Relaxed structures: P63/mmc Mg(10-10) on I41/amd GdVO4(110)

2 cells of Mg(10-10) on 1 of GdVO4(110), with [1-213] along [1-1-1]; the film is strained by +0.5% and −3.3% in the plane and +0.8% along its normal. The learned potential PET-MAD placed the film on the substrate, for up to three pairs of terminations. DFT then relaxed up to 6 Å on each side of the interface, with the rest of the substrate held and the rest of the film rigid, and the same atoms of each slab alone.

The strained slab of P63/mmc Mg(10-10) alone (Mg20), relaxed in r2SCAN+rVV10:
20
Lattice="5.9665 0 0 -2.6229 5.3591 0 0 0 25.6" pbc="T T F"
Mg 4.082 2.043 6.898
Mg -0.213 4.723 6.898
Mg 1.098 2.044 7.71
Mg 2.77 4.724 7.71
Mg 3.245 0.707 9.614
Mg -1.05 3.386 9.614
Mg 0.261 0.708 10.49
Mg 1.933 3.388 10.49
Mg 4.077 2.046 12.342
Mg -0.218 4.725 12.342
Mg 1.094 2.046 13.256
Mg 2.766 4.725 13.256
Mg 3.244 0.706 15.109
Mg -1.051 3.385 15.109
Mg 0.259 0.704 15.985
Mg 1.931 3.384 15.985
Mg 4.078 2.04 17.889
Mg -0.216 4.719 17.889
Mg 1.096 2.039 18.702
Mg 2.767 4.719 18.702
